Relaxed point defects in Mn6Fe2Co (P21/m)

Each is one defect in a periodic cell, named by the atoms that it adds and removes. Nearby atoms may have rearranged, and its site needn't be the most stable one. Unless it was free, the lattice is the bulk crystal's, which may come from another functional.

One Mn vacancy (Co8Fe16Mn47, net moment 3.9 μB), relaxed in r2SCAN:
71
Lattice="7.7436 0 -6.1949 -0.2052 7.4456 -7.9597 0.4105 0 15.9193" pbc="T T T"
Mn 7 6.524 -10.689
Mn 4.45 6.533 -10.416
Co 5.728 4.665 -9.193
Mn 7.004 2.722 -8.226
Mn 7.038 6.52 -8.098
Mn 4.56 6.536 -7.707
Mn 1.882 6.535 -7.474
Mn 5.795 4.524 -6.65
Mn 3.187 4.73 -6.217
Mn 7.074 2.673 -5.485
Mn 6.916 6.464 -5.479
Fe 4.431 2.724 -5.131
Co 1.811 6.513 -4.859
Fe 5.808 0.889 -3.996
Fe 5.771 4.514 -4.009
Mn 3.091 4.549 -3.699
Mn 0.574 4.63 -3.365
Mn 7.213 2.737 -2.771
Mn 7.145 6.493 -2.832
Mn 4.592 6.489 -2.656
Mn 4.656 2.709 -2.486
Fe 1.957 2.71 -2.183
Fe 1.959 6.498 -2.19
Co 5.884 4.652 -1.329
Co 5.923 0.92 -1.24
Fe 3.306 4.6 -1.105
Fe 3.361 0.885 -1.024
Mn 0.71 0.877 -0.71
Mn 0.736 4.564 -0.701
Mn 7.182 6.522 -0.285
Mn 7.199 2.829 -0.206
Mn 4.593 6.515 0.014
Mn 4.689 2.802 0.107
Mn 1.946 6.504 0.414
Mn 2.079 2.689 0.489
Mn 5.917 4.722 1.283
Fe 6.038 1.05 1.386
Mn 3.273 4.67 1.606
Mn 3.508 0.815 1.784
Mn 0.713 4.622 1.964
Mn 0.809 0.892 2.051
Mn 7.268 2.902 2.47
Mn 7.271 6.531 2.481
Fe 4.658 2.874 2.805
Fe 4.625 6.521 2.809
Co 2.068 2.798 3.042
Co 2.009 6.513 2.986
Fe 5.978 0.992 3.838
Fe 6.007 4.712 3.969
Mn 3.31 4.698 4.242
Mn 3.298 1.013 4.274
Mn 0.76 4.664 4.533
Mn 0.789 0.944 4.617
Mn 7.389 2.82 5.155
Mn 4.846 2.864 5.469
Fe 2.161 2.862 5.793
Fe 2.154 6.519 5.757
Co 6.073 0.916 6.582
Fe 3.493 0.946 6.841
Fe 3.567 4.728 6.932
Mn 0.913 0.984 7.272
Mn 0.919 4.722 7.253
Mn 4.847 2.772 8.05
Mn 2.238 2.86 8.426
Mn 6.102 0.892 9.231
Mn 3.462 0.915 9.561
Mn 0.878 0.935 9.9
Mn 0.991 4.698 9.991
Co 2.24 2.77 10.976
Mn 3.515 0.893 12.2
Mn 0.973 0.903 12.47

One Fe vacancy (Co8Fe15Mn48, net moment 1.7 μB), relaxed in r2SCAN:
71
Lattice="7.7436 0 -6.1949 -0.2052 7.4456 -7.9597 0.4105 0 15.9193" pbc="T T T"
Mn 6.979 6.533 -10.725
Mn 4.433 6.543 -10.44
Co 5.693 4.659 -9.224
Mn 6.969 2.759 -8.22
Mn 7.025 6.506 -8.163
Mn 4.459 6.518 -7.816
Mn 1.831 6.54 -7.483
Mn 5.699 4.592 -6.664
Mn 3.091 4.657 -6.302
Mn 7.034 2.751 -5.483
Mn 7.015 6.47 -5.495
Fe 4.401 2.751 -5.152
Fe 4.442 6.498 -5.093
Co 1.863 6.519 -4.874
Fe 5.793 0.931 -3.993
Fe 5.78 4.599 -4.012
Mn 3.092 4.598 -3.715
Mn 0.538 4.616 -3.41
Mn 7.184 2.774 -2.765
Mn 7.16 6.503 -2.829
Mn 4.638 2.764 -2.481
Mn 4.641 6.448 -2.493
Fe 1.944 2.762 -2.2
Fe 1.964 6.417 -2.183
Co 5.898 4.648 -1.264
Co 5.92 0.931 -1.237
Fe 3.319 0.931 -1.053
Fe 3.305 4.616 -1.076
Mn 0.696 0.931 -0.709
Mn 0.682 4.57 -0.71
Mn 7.174 6.548 -0.261
Mn 7.23 2.801 -0.203
Mn 4.571 6.605 0.031
Mn 4.664 2.789 0.144
Mn 1.958 6.437 0.449
Mn 2.036 2.767 0.476
Mn 5.968 0.931 1.333
Mn 5.904 4.715 1.296
Mn 3.333 0.931 1.721
Mn 3.296 4.65 1.657
Mn 0.76 0.931 2.031
Mn 0.733 4.612 2.01
Mn 7.22 2.837 2.464
Mn 7.239 6.556 2.477
Fe 4.606 6.556 2.807
Fe 4.647 2.809 2.867
Co 2.023 6.526 3.002
Co 2.068 2.788 3.085
Fe 5.985 4.708 3.948
Fe 5.986 0.931 3.964
Mn 3.297 4.709 4.245
Mn 3.344 0.931 4.394
Mn 0.743 4.691 4.549
Mn 0.8 0.931 4.59
Mn 7.365 2.804 5.13
Mn 4.846 2.859 5.466
Fe 2.17 2.89 5.777
Fe 2.149 6.545 5.759
Co 6.17 0.931 6.645
Fe 3.511 4.691 6.884
Mn 0.888 4.737 7.25
Mn 0.999 0.931 7.251
Mn 4.776 2.702 7.991
Mn 2.163 2.87 8.408
Mn 6.107 0.931 9.258
Mn 3.451 0.931 9.516
Mn 0.91 0.931 9.906
Mn 0.938 4.695 9.969
Co 2.228 2.781 10.962
Mn 3.511 0.931 12.191
Mn 0.968 0.931 12.477

One Co vacancy (Co7Fe16Mn48, net moment 0.2 μB), relaxed in r2SCAN:
71
Lattice="7.7436 0 -6.1949 -0.2052 7.4456 -7.9597 0.4105 0 15.9193" pbc="T T T"
Mn 6.976 6.492 -10.752
Mn 4.437 6.491 -10.446
Co 5.68 4.59 -9.243
Mn 6.965 2.691 -8.223
Mn 6.959 6.487 -8.214
Mn 4.422 6.479 -7.864
Mn 1.811 6.51 -7.516
Mn 5.707 4.598 -6.677
Mn 3.087 4.629 -6.329
Mn 7.047 2.807 -5.472
Mn 7.004 6.498 -5.524
Fe 4.437 2.79 -5.123
Fe 4.414 6.506 -5.146
Co 1.832 6.506 -4.933
Fe 5.797 0.931 -3.96
Fe 5.782 4.67 -4.009
Mn 3.095 4.648 -3.728
Mn 0.54 4.611 -3.414
Mn 7.181 2.815 -2.792
Mn 7.186 6.534 -2.832
Mn 4.642 2.816 -2.486
Mn 4.626 6.556 -2.501
Fe 1.963 2.787 -2.202
Fe 1.915 6.503 -2.213
Co 5.886 0.931 -1.279
Co 5.885 4.717 -1.284
Fe 3.317 0.931 -1.083
Fe 3.303 4.692 -1.094
Mn 0.72 0.931 -0.701
Mn 0.681 4.624 -0.734
Mn 7.164 2.82 -0.254
Mn 7.171 6.616 -0.264
Mn 4.627 2.828 0.096
Mn 4.622 6.627 0.093
Mn 2.016 2.797 0.443
Mn 1.981 6.515 0.425
Mn 5.883 0.931 1.27
Mn 5.912 4.709 1.283
Mn 3.283 0.931 1.639
Mn 3.292 4.678 1.631
Mn 0.741 0.931 1.997
Mn 0.748 4.663 1.984
Mn 7.21 2.809 2.436
Mn 7.252 6.5 2.488
Fe 4.619 2.801 2.813
Fe 4.642 6.517 2.836
Co 2.037 2.801 3.027
Co 2.047 6.529 3.02
Fe 5.989 0.931 3.885
Fe 5.988 4.637 3.95
Mn 3.309 0.931 4.236
Mn 3.301 4.659 4.232
Mn 0.746 0.931 4.547
Mn 0.745 4.696 4.546
Mn 7.391 2.773 5.128
Mn 4.831 2.751 5.459
Fe 2.121 2.804 5.746
Fe 2.168 6.52 5.758
Fe 3.364 0.931 6.857
Fe 3.508 4.615 6.865
Mn 0.813 0.931 7.231
Mn 0.887 4.683 7.226
Mn 4.828 2.68 8.052
Mn 2.187 2.792 8.384
Mn 6.173 0.931 9.376
Mn 3.497 0.931 9.592
Mn 0.925 0.931 9.921
Mn 0.954 4.644 9.944
Co 2.252 2.778 10.98
Mn 3.546 0.931 12.198
Mn 1.038 0.931 12.499
